Relaxed structures: Pm-3m TiRu(110) on P-43m Cu3NbS4(110)

3 cells of TiRu(110) on 1 of Cu3NbS4(110), with [1-11] along [001]; the film is strained by +2.7% and +2.7% in the plane and −1.8% along its normal. The learned potential PET-MAD placed the film on the substrate, for up to three pairs of terminations. DFT then relaxed up to 6 Å on each side of the interface, with the rest of the substrate held and the rest of the film rigid, and the same atoms of each slab alone.

The interface (15 Cu, 5 Nb, 18 Ru, 20 S and 18 Ti atoms), relaxed in r2SCAN+rVV10:
76
Lattice="5.4478 0 0 0 7.7043 0 0 0 43.2" pbc="T T F"
S 4.175 4.192 6.618
Cu 2.966 5.982 7.057
Nb 2.737 3.847 8.44
S 1.358 2.036 8.508
Cu 0.012 3.936 8.542
S 1.399 5.806 8.614
Cu 2.665 1.929 10.41
S 4.035 3.815 10.36
S 4.059 0.001 10.477
Cu 2.767 5.737 10.466
Cu 0 0 12.36
Nb 2.724 0 12.36
S 1.389 1.887 12.36
S 1.389 5.817 12.36
S 4.059 0 14.247
Cu 2.724 1.926 14.286
S 4.059 3.852 14.324
Cu 2.724 5.778 14.286
S 1.389 1.965 16.212
Cu 0 3.852 16.212
Nb 2.724 3.852 16.212
S 1.389 5.74 16.212
Cu 2.724 1.926 18.138
S 4.059 3.852 18.099
Cu 2.724 5.778 18.138
S 4.059 0 18.176
Cu 0 0 20.064
Nb 2.724 0 20.064
S 1.389 1.887 20.064
S 1.389 5.817 20.064
S 3.902 3.99 21.729
Cu 3.004 1.938 21.943
S 4.139 7.643 21.904
Cu 2.596 5.82 22.053
Cu 0.395 4.619 22.517
Nb 2.718 3.972 23.981
Cu 4.4 6.172 24.006
S 1.237 6.364 23.979
S 0.525 3.002 24.247
S 3.081 1.473 24.296
Ti 0.731 4.839 25.924
Ti 2.67 7.295 25.889
Ti 4.537 2.203 26.03
Ru 1.787 2.236 26.137
Ru 3.571 4.818 26.145
Ru 5.368 7.362 26.172
Ti 0.86 0.92 28.154
Ru 3.558 0.935 28.155
Ti 2.632 3.502 28.163
Ru 5.387 3.506 28.17
Ru 1.766 6.081 28.155
Ti 4.496 6.103 28.165
Ru 1.753 2.216 30.29
Ti 4.476 2.223 30.264
Ti 0.847 4.796 30.274
Ru 3.571 4.791 30.289
Ti 2.664 7.353 30.272
Ru 5.384 7.354 30.285
Ti 0.844 0.937 32.392
Ru 3.571 0.936 32.368
Ti 2.66 3.505 32.392
Ru 5.387 3.504 32.368
Ru 1.755 6.072 32.368
Ti 4.476 6.073 32.392
Ru 1.756 2.221 34.503
Ru 3.572 4.789 34.503
Ru 5.388 7.357 34.503
Ti 4.479 2.225 34.572
Ti 0.847 4.793 34.572
Ti 2.663 7.361 34.572
Ru 3.578 0.935 36.481
Ru 5.394 3.503 36.481
Ru 1.762 6.071 36.481
Ti 0.848 0.944 36.628
Ti 2.664 3.512 36.628
Ti 4.48 6.08 36.628

The slab of P-43m Cu3NbS4(110) alone (15 Cu, 5 Nb and 20 S atoms), relaxed in r2SCAN+rVV10:
40
Lattice="5.4478 0 0 0 7.7043 0 0 0 33.6" pbc="T T F"
S 4.175 4.192 7.206
Cu 2.966 5.982 7.645
Nb 2.737 3.847 9.028
S 1.358 2.036 9.096
Cu 0.012 3.936 9.13
S 1.399 5.806 9.202
S 4.035 3.815 10.948
Cu 2.665 1.929 10.998
S 4.059 0.001 11.065
Cu 2.767 5.737 11.055
Cu 0 0 12.948
Nb 2.724 0 12.948
S 1.389 1.887 12.948
S 1.389 5.817 12.948
S 4.059 0 14.835
Cu 2.724 1.926 14.874
S 4.059 3.852 14.912
Cu 2.724 5.778 14.874
S 1.389 1.965 16.8
Cu 0 3.852 16.8
Nb 2.724 3.852 16.8
S 1.389 5.74 16.8
Cu 2.724 1.926 18.726
S 4.059 3.852 18.687
Cu 2.724 5.778 18.726
S 4.059 0 18.765
Cu 0 0 20.652
Nb 2.724 0 20.652
S 1.389 1.887 20.652
S 1.389 5.817 20.652
Cu 2.77 5.723 22.541
S 4.058 7.702 22.538
Cu 2.666 1.925 22.611
S 4.046 3.81 22.634
S 1.409 5.807 24.393
S 1.353 2.029 24.513
Cu 0.016 3.939 24.471
Nb 2.741 3.845 24.56
Cu 2.928 5.963 25.988
S 4.165 4.189 26.389

The strained slab of Pm-3m TiRu(110) alone (18 Ru and 18 Ti atoms), relaxed in r2SCAN+rVV10:
36
Lattice="5.4478 0 0 0 7.7043 0 0 0 24" pbc="T T F"
Ti 4.457 2.233 6.732
Ti 0.825 4.798 6.73
Ti 2.638 7.366 6.731
Ru 1.752 2.206 6.864
Ru 3.571 4.773 6.864
Ru 5.389 7.34 6.863
Ti 0.829 0.934 8.797
Ru 3.558 0.933 8.841
Ti 2.645 3.502 8.797
Ru 5.373 3.501 8.841
Ru 1.742 6.069 8.842
Ti 4.461 6.071 8.797
Ti 4.463 2.218 10.944
Ti 0.831 4.786 10.945
Ti 2.647 7.354 10.944
Ru 1.741 2.216 10.956
Ru 3.557 4.784 10.956
Ru 5.373 7.352 10.956
Ru 3.558 0.932 13.034
Ru 5.374 3.501 13.034
Ru 1.742 6.069 13.034
Ti 0.831 0.933 13.058
Ti 2.647 3.502 13.058
Ti 4.463 6.07 13.058
Ru 1.743 2.218 15.169
Ti 4.465 2.222 15.239
Ti 0.833 4.79 15.239
Ru 3.559 4.786 15.169
Ti 2.649 7.358 15.239
Ru 5.375 7.354 15.169
Ru 3.564 0.932 17.147
Ru 5.38 3.5 17.147
Ru 1.748 6.068 17.147
Ti 0.835 0.941 17.294
Ti 2.65 3.509 17.294
Ti 4.466 6.077 17.294
